Relaxed structures from a DFT study of an O vacancy near the interface of amorphous Al2O3 on amorphous InGa3Zn2O8

They can include metastable forms and reference structures, such as a clean host or a free molecule. Learned potentials proposed many of the starting structures, and made any amorphous part.

A reaction's end (Al52Ga30HIn10O157Zn20, charge +1), relaxed in r2SCAN:
270
Lattice="11 0 0 0 11 0 0 0 25.3497" pbc="T T T"
Ga 8.366 3.898 0.231
O 7.869 9.373 0.241
O 0.286 9.905 0.296
In 2.511 3.895 0.443
Zn 7.555 0.319 0.71
Zn 3.603 0.675 0.681
O 5.62 7.193 0.756
Ga 9.591 9.083 0.939
Ga 5.541 5.215 0.954
Ga 3.44 7.337 0.99
O 5.793 3.171 1.213
O 3.687 5.466 1.154
O 8.959 5.454 1.165
O 1.52 7.722 1.195
In 10.991 6.184 1.254
O 8.98 2.814 1.617
O 3 2.285 1.685
Zn 10.921 2.868 1.695
O 3.301 10.102 1.73
O 0.38 0.991 1.765
Zn 1.455 9.688 1.907
O 6.278 0.326 2.188
O 9.002 10.543 2.161
O 0.8 4.45 2.33
O 9.884 7.79 2.345
Ga 6.046 2.072 2.625
O 6.021 5.473 2.788
Zn 8.326 6.399 2.776
O 3.937 7.816 2.768
O 7.271 7.983 3.103
Ga 10.326 0.367 3.154
Zn 8.665 3.684 3.264
Ga 5.634 7.258 3.27
Ga 3.872 9.851 3.445
Ga 2.827 1.987 3.46
In 7.31 9.995 3.474
O 0.403 9.822 3.624
O 7.301 2.419 3.939
O 4.656 2.513 3.879
Zn 4.794 4.551 3.905
O 0.965 6.697 3.878
Ga 10.736 8.059 3.977
O 2.885 0.324 4.145
Ga 1.28 4.792 4.082
O 10.042 1.805 4.31
O 8.728 5.228 4.317
Zn 2.818 7.108 4.299
O 5.437 9.771 4.412
O 1.767 2.922 4.595
O 3.125 5.184 4.68
O 2.972 8.88 5.032
O 8.63 10.643 4.995
O 5.187 7.186 5.117
Zn 1.634 10.315 5.149
Ga 8.338 1.504 5.208
Ga 5.469 2.426 5.585
O 5.912 4.222 5.631
O 10.107 8.001 5.676
O 0.55 4.681 5.838
Zn 10.724 2.897 5.867
Ga 4.643 8.806 5.935
O 6.678 1.169 6.147
In 7.836 4.955 6.227
Zn 4.844 5.841 6.389
O 8.785 2.842 6.506
In 2.469 3.837 6.524
Zn 10.79 6.307 6.626
In 9.168 9.545 6.738
O 4.036 2.355 6.776
O 0.706 10.255 6.789
O 4.565 10.409 6.987
O 7.141 9.151 7.314
Ga 6.344 10.789 7.327
O 0.974 2.456 7.479
O 9.231 5.698 7.5
O 1.4 7.002 7.51
O 6.356 5.974 7.632
O 3.703 5.031 7.739
O 4.285 7.997 7.731
Zn 1.55 0.626 7.792
Ga 0.932 8.696 7.835
O 8.945 0.249 8.095
Ga 4.442 1.819 8.483
In 8.046 2.171 8.472
O 10.184 8.813 8.501
Ga 3.922 9.708 8.629
O 6.125 1.054 8.723
Zn 2.977 6.669 8.682
In 6.219 7.759 8.804
Ga 5.469 4.768 8.906
O 3.147 0.614 8.966
O 7.147 3.945 9.066
O 2.151 9.303 9.071
Ga 0.386 2.699 9.248
Zn 8.816 5.114 9.274
O 9.664 3.17 9.563
O 4.53 3.214 9.675
O 0.318 0.81 9.776
O 5.393 9.564 9.788
Ga 9.61 10.926 9.823
O 1.646 3.899 9.873
O 4.895 6.242 9.917
Ga 9.562 7.845 9.931
O 7.857 7.178 9.957
O 10.243 6.204 10.306
Zn 1.917 10.769 10.425
Zn 6.298 0.159 10.579
O 8.188 0.971 10.568
O 2.364 6.951 10.715
Ga 3.135 3.299 10.844
O 9.741 9.439 10.989
In 0.89 5.411 11.205
O 2.463 1.7 11.565
In 9.091 2.607 11.662
Zn 7.694 6.294 11.748
Ga 4.253 6.463 11.666
Ga 2.249 8.543 11.803
O 5.234 0.941 12.044
O 3.448 4.697 12.029
O 0.003 3.5 12.081
O 8.174 4.471 12.117
Zn 3.53 0.102 12.323
O 5.949 6.97 12.345
Ga 0.913 1.782 12.615
O 10.251 1.03 12.762
Ga 9.761 9.091 12.839
O 3.47 7.668 12.96
O 8.422 7.823 12.959
O 0.625 8.446 12.967
H 1.254 10.245 13.241
O 0.646 5.691 13.261
Ga 6.128 1.817 13.38
Ga 6.658 8.269 13.499
O 7.989 2.1 13.591
O 5.954 3.642 13.603
O 1.79 10.982 13.598
Zn 4.113 4.181 13.742
Al 7.786 4.088 13.807
O 6.573 10.07 13.77
Al 0.162 4.121 13.903
O 1.376 2.791 14.015
Al 0.736 7.136 14.215
O 9.701 10.035 14.417
Ga 9.431 0.954 14.561
O 9.503 4.042 14.567
O 7.463 5.623 14.748
Al 3.755 7.578 14.791
O 4.197 5.766 14.96
O 5.503 1.373 15.117
O 5.77 7.657 15.087
O 3.434 9.366 15.122
O 2.104 6.889 15.242
O 10.345 7.313 15.254
Al 2.076 10.493 15.336
Al 6.479 10.862 15.318
O 3.306 3.493 15.496
Al 5.862 5.836 15.612
Al 8.789 6.499 15.656
O 10.548 1.945 15.843
Al 1.504 2.575 15.791
O 0.837 4.361 15.769
Al 2.543 5.2 15.823
O 8.077 0.391 15.907
Al 9.963 9.008 15.912
O 2.365 1.051 16.021
O 8.307 8.217 16.089
O 0.672 9.689 16.074
Al 4.8 2.732 16.151
Al 9.793 3.577 16.366
O 5.835 4.163 16.441
O 5.787 9.821 16.536
Al 6.646 8.235 16.745
Al 4.131 9.368 16.793
O 8.117 2.895 16.942
O 9.018 5.213 16.89
O 4.096 7.659 17.03
O 6.712 6.398 17.171
Al 7.348 4.463 17.346
Al 8.027 1.232 17.476
O 2.622 5.335 17.575
O 2.894 10.247 17.558
O 4.384 1.997 17.663
O 1.608 2.63 17.747
Al 1.151 9.644 17.821
Al 2.753 1.09 17.914
O 10.377 3.505 18.169
Al 2.923 6.991 18.153
O 1.472 7.981 18.25
O 10.272 9.147 18.16
O 6.607 0.637 18.335
Al 1.283 4.377 18.367
O 9.44 0.855 18.477
Al 10.993 1.851 18.536
O 6.936 8.559 18.476
O 0.981 0.269 18.577
O 0.198 5.756 18.595
Al 7.327 6.851 18.937
Al 9.54 5.079 18.959
Al 10.82 7.461 18.978
O 7.587 4.802 19.071
O 9.072 6.881 19.091
Al 5.219 1.585 19.209
Al 6.454 10.077 19.403
Al 9.534 10.296 19.361
O 4.774 9.378 19.597
O 3.47 0.962 19.651
O 3.54 6.807 19.774
O 6.051 2.924 20.141
O 1.981 4.271 20.075
O 6.039 6.458 20.096
O 0.558 1.946 20.244
O 8.043 10.134 20.235
Al 1.074 0.196 20.481
Al 6.225 4.715 20.534
O 5.768 0.474 20.623
Al 4.976 7.856 20.608
O 2.182 9.773 20.58
O 9.871 4.714 20.68
O 0.263 7.519 20.695
Al 3.87 10.503 20.671
Al 3.031 5.519 20.843
O 10.526 10.371 20.782
Al 1.4 3.058 21.259
O 4.457 4.62 21.404
Al 6.652 1.817 21.492
Al 1.808 8.178 21.538
Al 0.126 5.846 21.554
O 6.319 8.647 21.555
O 1.885 6.276 21.94
O 3.677 8.218 21.874
Al 7.696 9.595 21.892
O 8.335 2.357 21.972
O 7.269 4.894 22.036
Al 8.951 4.219 22.147
O 1.097 0.441 22.276
O 2.778 2.467 22.259
O 0.506 4.007 22.406
O 3.997 10.94 22.486
Al 10.712 10.205 22.598
Al 4.218 3.41 22.68
O 9.181 9.072 22.72
O 7.186 0.123 22.845
O 9.857 6.044 22.782
O 5.706 2.468 22.855
O 0.905 8.86 23.043
Al 2.572 0.841 23.053
O 5.08 6.402 23.448
Al 8.535 1.382 23.469
Al 6.653 5.776 23.454
Al 4.287 7.923 23.477
Al 5.46 10.809 23.526
Al 9.321 7.489 23.557
O 10.032 0.488 23.886
O 9.323 3.761 23.944
O 7.65 7.126 24.047
Al 0.089 3.979 24.081
O 5.468 9.145 24.139
O 4.106 3.493 24.442
O 2.961 8.03 24.636
O 2.159 0.561 24.706
Al 5.76 2.593 24.777
O 6.698 4.585 24.836
Al 1.132 8.403 24.786
O 5.178 0.862 24.909
O 7.587 1.921 24.877
O 0.973 5.176 25.009
O 10.342 7.714 24.998
O 0.563 2.606 25.093
Al 6.651 8.202 25.082
Al 0.453 0.759 25.241

A reaction's end (Al52Ga30HIn10O157Zn20, charge +1), relaxed in r2SCAN:
270
Lattice="11 0 0 0 11 0 0 0 25.3497" pbc="T T T"
Ga 8.373 3.886 0.238
O 7.875 9.357 0.264
O 0.285 9.896 0.3
In 2.515 3.889 0.439
Zn 7.55 0.303 0.697
Zn 3.612 0.657 0.66
O 5.665 7.187 0.83
Ga 5.549 5.2 0.954
Ga 3.411 7.324 0.999
Ga 9.597 9.067 0.961
O 5.799 3.147 1.216
O 8.966 5.438 1.194
O 3.696 5.462 1.152
O 1.507 7.713 1.204
In 10.991 6.169 1.254
O 8.988 2.799 1.623
O 3.014 2.271 1.666
Zn 10.926 2.855 1.683
O 3.309 10.083 1.71
O 0.394 0.979 1.765
Zn 1.46 9.695 1.903
O 6.283 0.296 2.181
O 9.014 10.526 2.18
O 0.818 4.431 2.317
O 9.902 7.778 2.381
Ga 6.061 2.042 2.623
O 6.03 5.433 2.792
Zn 8.351 6.38 2.811
O 3.929 7.803 2.766
Ga 10.346 0.352 3.156
Ga 5.642 7.231 3.211
O 7.293 7.951 3.163
Zn 8.664 3.664 3.271
Ga 2.842 1.957 3.433
Ga 3.881 9.815 3.424
In 7.316 9.972 3.473
O 0.429 9.816 3.636
O 7.325 2.372 3.931
O 4.668 2.471 3.881
Zn 4.806 4.503 3.895
O 0.987 6.664 3.894
Ga 10.789 8.049 3.998
O 2.913 0.298 4.121
Ga 1.294 4.754 4.07
O 10.05 1.755 4.343
O 8.735 5.193 4.347
Zn 2.848 7.068 4.315
O 5.439 9.75 4.405
O 1.776 2.874 4.575
O 3.134 5.131 4.669
O 2.967 8.854 5.035
O 8.615 10.595 5.025
O 5.16 7.155 5.079
Ga 8.335 1.463 5.219
Zn 1.673 10.333 5.156
Ga 5.441 2.365 5.603
O 5.917 4.153 5.635
O 0.551 4.618 5.816
O 10.256 8.025 5.751
Zn 10.709 2.853 5.894
Ga 4.648 8.777 5.917
O 6.674 1.133 6.154
In 7.833 4.888 6.249
Zn 4.879 5.791 6.337
O 8.778 2.794 6.527
In 2.47 3.757 6.496
Zn 10.787 6.207 6.625
O 4.01 2.263 6.792
In 9.128 9.505 6.765
O 0.779 10.236 6.81
O 4.563 10.374 6.982
O 7.116 9.114 7.318
Ga 6.336 10.762 7.335
O 0.967 2.453 7.516
O 9.222 5.661 7.508
O 1.425 6.904 7.487
O 6.35 5.944 7.621
O 3.748 4.938 7.673
O 4.281 7.973 7.722
Ga 0.858 8.588 7.659
Zn 1.438 0.614 7.907
O 8.946 0.214 8.128
Ga 4.394 1.743 8.514
In 8.039 2.142 8.507
O 10.189 8.755 8.479
Zn 3.035 6.539 8.58
Ga 3.942 9.675 8.627
O 6.1 1.016 8.739
In 6.21 7.715 8.808
Ga 5.454 4.72 8.889
O 3.125 0.467 8.986
O 2.112 9.118 9.045
O 7.133 3.923 9.06
Ga 0.388 2.752 9.296
Zn 8.807 5.118 9.305
O 9.651 3.175 9.57
O 4.484 3.177 9.659
H 2.139 8.329 9.682
O 0.342 0.816 9.772
O 1.639 3.997 9.835
O 5.394 9.528 9.799
O 4.823 6.209 9.875
O 7.858 7.148 9.946
Ga 9.62 10.945 9.866
Ga 9.56 7.851 9.952
O 10.256 6.217 10.303
Zn 6.299 0.14 10.597
O 8.193 0.993 10.584
Zn 1.962 10.812 10.587
O 2.336 7.096 10.685
Ga 3.096 3.367 10.83
O 9.73 9.444 10.996
In 0.906 5.478 11.236
O 2.46 1.751 11.504
Ga 4.152 6.589 11.62
In 9.136 2.635 11.685
Zn 7.639 6.33 11.767
O 5.294 1.051 12.025
O 3.391 4.779 12.007
Ga 2.125 8.759 12.024
O 0.03 3.512 12.06
O 8.184 4.517 12.107
O 5.875 7.055 12.282
Zn 3.642 0.435 12.64
Ga 0.988 1.621 12.714
O 10.248 1.038 12.787
O 8.369 7.875 12.944
Ga 9.754 9.112 12.873
O 3.395 7.737 12.993
O 0.53 8.379 13.024
O 0.666 5.677 13.298
Ga 6.175 1.907 13.378
O 1.976 0.075 13.472
Ga 6.608 8.317 13.476
O 8.01 2.158 13.593
O 5.963 3.722 13.594
Zn 4.116 4.256 13.706
O 6.508 10.118 13.741
Al 7.812 4.145 13.802
Al 0.158 4.09 13.857
O 1.363 2.78 14.028
Al 0.691 7.109 14.275
O 9.663 10.052 14.453
Ga 9.423 0.966 14.577
O 9.514 4.059 14.56
O 7.467 5.664 14.746
Al 3.716 7.6 14.818
O 4.183 5.79 14.961
O 5.475 1.418 15.075
O 5.749 7.684 15.068
O 3.384 9.391 15.126
Al 2.015 10.533 15.153
O 2.08 6.886 15.28
O 10.318 7.321 15.323
Al 6.445 10.9 15.296
O 3.298 3.505 15.475
Al 5.855 5.859 15.598
Al 8.749 6.545 15.705
Al 1.496 2.562 15.804
O 0.823 4.344 15.804
Al 2.525 5.194 15.828
O 8.034 0.437 15.89
O 10.537 1.947 15.857
O 2.329 1.012 16.036
Al 9.956 9.035 15.962
O 0.686 9.718 16.031
Al 4.786 2.762 16.142
O 8.272 8.265 16.092
Al 9.818 3.608 16.359
O 5.831 4.187 16.433
O 5.754 9.861 16.514
Al 6.608 8.273 16.728
Al 4.093 9.417 16.767
O 8.122 2.92 16.941
O 9.012 5.229 16.898
O 4.088 7.696 17.01
O 6.711 6.426 17.151
Al 7.344 4.475 17.341
Al 8.021 1.258 17.466
O 4.38 2.011 17.65
O 2.628 5.345 17.579
O 2.937 10.258 17.667
O 1.611 2.628 17.75
Al 1.186 9.676 17.768
Al 2.753 1.088 17.913
Al 2.92 7.014 18.139
O 10.252 9.168 18.092
O 10.383 3.519 18.172
O 1.464 8.006 18.222
O 6.601 0.664 18.328
Al 1.276 4.383 18.356
O 9.425 0.864 18.473
Al 10.987 1.856 18.531
O 6.909 8.587 18.458
O 0.964 0.269 18.575
O 0.198 5.772 18.587
Al 9.534 5.102 18.943
Al 7.319 6.883 18.918
Al 10.824 7.481 18.948
O 7.577 4.833 19.064
O 9.068 6.912 19.066
Al 5.213 1.617 19.205
Al 9.527 10.294 19.341
Al 6.453 10.114 19.381
O 3.475 1.001 19.664
O 4.801 9.398 19.654
O 3.53 6.83 19.765
O 6.045 2.962 20.132
O 1.977 4.275 20.068
O 6.039 6.487 20.09
O 0.551 1.945 20.241
O 8.035 10.108 20.227
Al 1.065 0.192 20.472
Al 6.229 4.748 20.53
O 5.788 0.511 20.621
Al 4.98 7.873 20.634
O 2.194 9.784 20.595
O 9.857 4.74 20.666
O 0.264 7.542 20.67
Al 3.868 10.535 20.668
Al 3.022 5.532 20.827
O 10.519 10.361 20.767
Al 1.393 3.062 21.251
O 4.453 4.651 21.414
Al 6.651 1.861 21.481
Al 0.111 5.869 21.526
Al 1.811 8.181 21.533
O 6.313 8.615 21.637
O 1.865 6.274 21.925
O 3.672 8.186 21.896
Al 7.694 9.581 21.892
O 8.336 2.362 21.98
O 7.271 4.906 22.038
Al 8.965 4.238 22.151
O 1.09 0.439 22.27
O 2.772 2.477 22.262
O 0.474 3.994 22.393
O 4.004 10.943 22.485
Al 10.711 10.198 22.588
Al 4.215 3.425 22.68
O 9.184 9.067 22.719
O 9.857 6.059 22.768
O 7.193 0.101 22.86
O 5.709 2.489 22.852
Al 2.569 0.842 23.043
O 0.902 8.853 23.044
Al 8.525 1.356 23.459
Al 6.66 5.771 23.469
O 5.085 6.394 23.53
Al 4.289 7.913 23.496
Al 5.466 10.787 23.524
Al 9.32 7.491 23.563
O 10.031 0.478 23.882
O 9.323 3.793 23.955
Al 0.091 3.974 24.076
O 7.658 7.116 24.068
O 5.455 9.137 24.183
O 4.11 3.49 24.445
O 2.953 8.018 24.647
O 2.158 0.552 24.696
Al 5.766 2.587 24.773
O 6.705 4.572 24.847
Al 1.125 8.396 24.787
O 5.19 0.856 24.898
O 7.597 1.914 24.875
O 0.98 5.168 25.005
O 10.338 7.704 25.011
O 0.559 2.596 25.087
Al 6.653 8.188 25.102
Al 0.452 0.749 25.231

A reaction's end (Al52Ga30HIn10O157Zn20, charge +1), relaxed in r2SCAN:
270
Lattice="11 0 0 0 11 0 0 0 25.3497" pbc="T T T"
Ga 8.363 3.899 0.229
O 7.864 9.378 0.239
O 0.28 9.907 0.294
In 2.511 3.903 0.43
Zn 7.537 0.323 0.71
Zn 3.594 0.692 0.678
O 5.634 7.194 0.774
Ga 9.584 9.093 0.934
Ga 5.542 5.223 0.953
Ga 3.425 7.335 0.996
O 5.783 3.18 1.209
O 3.686 5.469 1.157
O 8.943 5.46 1.166
In 10.973 6.191 1.24
O 1.509 7.726 1.198
O 8.972 2.821 1.622
O 2.979 2.299 1.687
Zn 10.918 2.881 1.687
O 3.283 10.133 1.748
O 0.366 1 1.759
Zn 1.443 9.693 1.907
O 6.269 0.346 2.195
O 8.987 10.553 2.16
O 0.772 4.474 2.333
O 9.869 7.799 2.337
Ga 6.031 2.091 2.626
O 6.017 5.485 2.792
Zn 8.31 6.41 2.773
O 3.929 7.832 2.762
Ga 10.307 0.389 3.146
O 7.266 7.998 3.125
Zn 8.655 3.699 3.263
Ga 5.625 7.275 3.261
Ga 2.804 2.015 3.465
Ga 3.86 9.893 3.458
In 7.298 10.012 3.478
O 0.379 9.838 3.62
O 4.637 2.547 3.871
Zn 4.769 4.584 3.899
O 0.951 6.734 3.888
O 7.272 2.45 3.955
Ga 10.704 8.077 3.973
Ga 1.253 4.832 4.08
O 2.86 0.358 4.168
O 10.02 1.83 4.303
O 8.724 5.243 4.317
Zn 2.808 7.137 4.288
O 5.426 9.804 4.417
O 1.738 2.959 4.593
O 3.105 5.214 4.678
O 2.965 8.906 5.024
O 8.611 10.671 4.999
O 5.172 7.216 5.117
Zn 1.605 10.308 5.137
Ga 8.325 1.531 5.216
Ga 5.478 2.473 5.563
O 5.899 4.274 5.633
O 10.063 8.025 5.669
Zn 10.704 2.947 5.845
O 0.532 4.734 5.842
Ga 4.632 8.832 5.94
O 6.665 1.209 6.157
In 7.822 4.994 6.222
Zn 4.821 5.884 6.398
O 8.774 2.876 6.507
In 2.455 3.886 6.511
Zn 10.773 6.362 6.638
O 4.032 2.411 6.747
In 9.132 9.56 6.739
O 0.706 10.279 6.8
O 4.546 10.434 6.983
O 7.1 9.178 7.305
Ga 6.323 10.825 7.327
O 0.954 2.502 7.451
O 9.199 5.754 7.505
O 1.352 7.073 7.557
Zn 1.596 0.701 7.662
O 3.67 5.08 7.742
O 6.32 6.025 7.659
O 4.231 8.032 7.749
Ga 0.919 8.768 7.918
O 8.905 0.268 8.089
Ga 4.453 1.889 8.453
In 8.031 2.196 8.478
O 10.147 8.874 8.532
Ga 3.886 9.745 8.626
O 6.111 1.093 8.727
Zn 2.91 6.674 8.735
In 6.168 7.815 8.815
O 3.139 0.692 8.879
Ga 5.432 4.818 8.909
O 7.109 3.975 9.048
Ga 0.351 2.717 9.221
O 2.126 9.399 9.154
Zn 8.765 5.118 9.257
O 9.637 3.208 9.558
O 4.499 3.266 9.659
O 0.258 0.869 9.766
O 5.348 9.623 9.794
Ga 9.599 10.92 9.808
O 1.6 3.928 9.851
O 4.819 6.284 9.944
O 7.783 7.313 9.998
Ga 9.509 7.895 9.956
Zn 1.937 0.021 10.35
O 10.071 6.211 10.375
Zn 6.292 0.183 10.577
O 8.187 0.974 10.573
O 2.118 6.878 10.675
Ga 3.087 3.34 10.816
O 9.796 9.465 11.02
In 0.719 5.349 11.216
O 2.463 1.691 11.482
H 2.54 9.763 11.488
In 9.142 2.569 11.68
Zn 7.826 6.299 11.749
Ga 4.397 6.376 11.749
Ga 2.108 8.263 11.906
O 3.527 4.657 12.044
O 5.303 1.037 12.062
O 0.02 3.448 12.097
O 8.226 4.454 12.129
O 6.051 6.891 12.399
Zn 3.665 0.453 12.708
Ga 0.997 1.573 12.722
O 10.267 0.977 12.802
O 3.499 7.556 12.94
Ga 9.819 9.119 12.876
O 8.484 7.833 12.97
O 0.59 8.318 13.024
O 0.628 5.631 13.297
O 1.995 0.046 13.45
Ga 6.219 1.867 13.406
Ga 6.725 8.238 13.527
O 8.049 2.098 13.61
O 6.014 3.676 13.649
Zn 4.14 4.131 13.764
Al 7.849 4.105 13.822
O 6.569 10.042 13.754
Al 0.183 4.042 13.901
O 1.406 2.739 14.023
Al 0.688 7.046 14.297
O 9.709 10.01 14.477
Ga 9.449 0.92 14.592
O 9.536 4.003 14.595
O 7.51 5.619 14.777
Al 3.76 7.526 14.803
O 4.219 5.719 14.977
O 5.506 1.355 15.09
O 5.776 7.625 15.082
O 3.407 9.323 15.083
Al 2.033 10.471 15.121
O 2.116 6.824 15.242
Al 6.483 10.837 15.3
O 10.347 7.273 15.374
O 3.333 3.437 15.499
Al 5.89 5.801 15.61
Al 8.774 6.501 15.746
Al 1.529 2.507 15.805
O 0.866 4.301 15.79
Al 2.562 5.144 15.832
O 8.063 0.385 15.905
O 10.569 1.904 15.868
O 2.348 0.947 16.021
Al 9.98 8.992 15.992
O 0.722 9.658 16.026
O 8.285 8.225 16.095
Al 4.827 2.7 16.164
Al 9.822 3.548 16.381
O 5.854 4.134 16.46
O 5.771 9.809 16.513
Al 6.621 8.222 16.743
Al 4.107 9.365 16.735
O 9.033 5.176 16.928
O 8.139 2.869 16.962
O 4.099 7.648 16.998
O 6.736 6.378 17.167
Al 7.362 4.426 17.368
Al 8.033 1.206 17.481
O 2.645 5.305 17.581
O 4.397 1.951 17.659
O 1.638 2.583 17.741
O 2.965 10.205 17.653
Al 1.217 9.635 17.761
Al 2.773 1.032 17.911
Al 2.937 6.976 18.14
O 10.265 9.133 18.076
O 10.413 3.476 18.175
O 1.479 7.965 18.219
O 6.612 0.617 18.336
Al 1.293 4.341 18.356
O 9.449 0.823 18.472
Al 0.013 1.811 18.521
O 6.926 8.545 18.468
O 0.991 0.228 18.564
O 0.215 5.733 18.585
Al 9.553 5.067 18.946
Al 7.335 6.843 18.935
Al 10.843 7.441 18.946
O 7.594 4.792 19.085
O 9.086 6.877 19.063
Al 5.221 1.568 19.218
Al 9.542 10.255 19.339
Al 6.462 10.068 19.393
O 3.48 0.953 19.668
O 4.807 9.361 19.65
O 3.543 6.798 19.767
O 6.05 2.92 20.136
O 1.985 4.246 20.069
O 6.045 6.449 20.091
O 0.569 1.913 20.231
O 8.051 10.088 20.227
Al 1.084 0.164 20.467
Al 6.23 4.709 20.534
O 5.794 0.47 20.63
Al 4.991 7.84 20.634
O 2.198 9.752 20.589
O 9.87 4.713 20.671
O 0.272 7.511 20.668
Al 3.875 10.489 20.678
Al 3.029 5.504 20.827
O 10.538 10.332 20.759
Al 1.395 3.035 21.25
O 4.458 4.617 21.404
Al 6.655 1.822 21.491
Al 0.123 5.842 21.534
Al 1.815 8.16 21.533
O 6.335 8.593 21.613
O 1.879 6.255 21.926
O 3.679 8.186 21.887
Al 7.697 9.576 21.895
O 8.338 2.351 21.976
O 7.272 4.889 22.037
Al 8.958 4.216 22.145
O 1.097 0.421 22.265
O 2.775 2.456 22.258
O 0.491 3.983 22.394
O 4.002 10.93 22.491
Al 10.716 10.19 22.585
Al 4.214 3.403 22.675
O 9.189 9.066 22.718
O 9.865 6.045 22.77
O 7.191 0.106 22.854
O 5.706 2.466 22.852
Al 2.569 0.829 23.046
O 0.906 8.842 23.038
Al 8.53 1.364 23.467
Al 6.657 5.773 23.455
O 5.081 6.393 23.48
Al 4.29 7.915 23.49
Al 5.462 10.803 23.535
Al 9.325 7.484 23.553
O 10.035 0.483 23.878
O 9.321 3.776 23.947
Al 0.087 3.98 24.073
O 7.658 7.119 24.054
O 5.46 9.143 24.159
O 4.102 3.491 24.437
O 2.959 8.029 24.644
O 2.154 0.561 24.701
Al 5.761 2.599 24.773
O 6.696 4.579 24.833
Al 1.129 8.403 24.784
O 5.178 0.866 24.913
O 7.588 1.921 24.874
O 0.971 5.178 25.001
O 10.34 7.714 24.997
O 0.558 2.61 25.09
Al 6.653 8.197 25.083
Al 0.446 0.762 25.234
